Relaxed crystal structures

AuCdAl (F-43m), relaxed in r2SCAN:
{"group": "F-43m", "cell": {"a": 6.282}, "sites": [["Au", "4c", 0.25, 0.25, 0.25], ["Al", "4a", 0, 0, 0], ["Cd", "4b", 0.5, 0.5, 0.5]]}

AuCdAl (P4/nmm), relaxed in r2SCAN:
{"group": "P4/nmm", "origin": 2, "cell": {"a": 4.378, "c": 6.37}, "sites": [["Al", "2a", 0.75, 0.25, 0], ["Cd", "2b", 0.75, 0.25, 0.5], ["Au", "2c", 0.25, 0.25, 0.2106]]}

Au2CdAl2 (P-4m2), relaxed in r2SCAN:
{"group": "P-4m2", "cell": {"a": 4.421, "c": 5.964}, "sites": [["Al", "1a", 0, 0, 0], ["Al", "1b", 0.5, 0.5, 0], ["Cd", "1d", 0, 0, 0.5], ["Au", "2g", 0, 0.5, 0.2098]]}

AuCdSn3 (R3m), relaxed in r2SCAN:
{"group": "R3m", "cell": {"a": 4.582, "c": 23.633}, "sites": [["Sn", "3a", 0, 0, 0], ["Au", "3a", 0, 0, 0.1217], ["Sn", "3a", 0, 0, 0.4947], ["Sn", "3a", 0, 0, 0.6171], ["Cd", "3a", 0, 0, 0.7536]]}

AuCdSn (P-3m1), relaxed in r2SCAN:
{"group": "P-3m1", "cell": {"a": 4.49, "c": 8.734}, "sites": [["Sn", "2c", 0, 0, 0.1658], ["Au", "2d", "1/3", "2/3", 0.2708], ["Cd", "2d", "1/3", "2/3", 0.5994]]}

AuCdSn3 (R-3m), relaxed in r2SCAN:
{"group": "R-3m", "cell": {"a": 4.567, "c": 48.518}, "sites": [["Sn", "6c", 0, 0, 0.0294], ["Sn", "6c", 0, 0, 0.3831], ["Sn", "6c", 0, 0, 0.4419], ["Au", "6c", 0, 0, 0.2071], ["Cd", "6c", 0, 0, 0.1482]]}

AuCdSn (F-43m), relaxed in PBEsol:
{"group": "F-43m", "cell": {"a": 6.507}, "sites": [["Au", "4c", 0.25, 0.25, 0.25], ["Sn", "4a", 0, 0, 0], ["Cd", "4b", 0.5, 0.5, 0.5]]}

AuCdSn3 (R-3m), relaxed in PBEsol:
{"group": "R-3m", "cell": {"a": 4.528, "c": 48.524}, "sites": [["Sn", "6c", 0, 0, 0.0292], ["Sn", "6c", 0, 0, 0.3834], ["Sn", "6c", 0, 0, 0.442], ["Au", "6c", 0, 0, 0.2069], ["Cd", "6c", 0, 0, 0.1484]]}

Au3Cd3Sn7 (P3m1), relaxed in r2SCAN:
{"group": "P3m1", "cell": {"a": 4.623, "c": 19.613}, "sites": [["Sn", "1a", 0, 0, 0.0713], ["Sn", "1b", "1/3", "2/3", 0.1203], ["Sn", "1b", "1/3", "2/3", 0.2661], ["Au", "1c", "2/3", "1/3", 0.308], ["Cd", "1a", 0, 0, 0.3545], ["Sn", "1c", "2/3", "1/3", 0.4544], ["Au", "1a", 0, 0, 0.4998], ["Cd", "1b", "1/3", "2/3", 0.5503], ["Cd", "1a", 0, 0, 0.6434], ["Au", "1b", "1/3", "2/3", 0.6955], ["Sn", "1c", "2/3", "1/3", 0.7305], ["Sn", "1c", "2/3", "1/3", 0.8763], ["Sn", "1a", 0, 0, 0.9254]]}

Au2CdSn7 (R3m), relaxed in r2SCAN:
{"group": "R3m", "cell": {"a": 4.6, "c": 48.692}, "sites": [["Sn", "3a", 0, 0, 0.0294], ["Sn", "3a", 0, 0, 0.9707], ["Sn", "3a", 0, 0, 0.3826], ["Sn", "3a", 0, 0, 0.6175], ["Sn", "3a", 0, 0, 0.4413], ["Sn", "3a", 0, 0, 0.5585], ["Au", "3a", 0, 0, 0.2039], ["Au", "3a", 0, 0, 0.7904], ["Cd", "3a", 0, 0, 0.1435], ["Sn", "3a", 0, 0, 0.8502]]}

Au2CdSn7 (R3m), relaxed in PBEsol:
{"group": "R3m", "cell": {"a": 4.58, "c": 48.357}, "sites": [["Sn", "3a", 0, 0, 0.0294], ["Sn", "3a", 0, 0, 0.9706], ["Sn", "3a", 0, 0, 0.3827], ["Sn", "3a", 0, 0, 0.6172], ["Sn", "3a", 0, 0, 0.4416], ["Sn", "3a", 0, 0, 0.5581], ["Au", "3a", 0, 0, 0.2038], ["Au", "3a", 0, 0, 0.7907], ["Cd", "3a", 0, 0, 0.1435], ["Sn", "3a", 0, 0, 0.85]]}
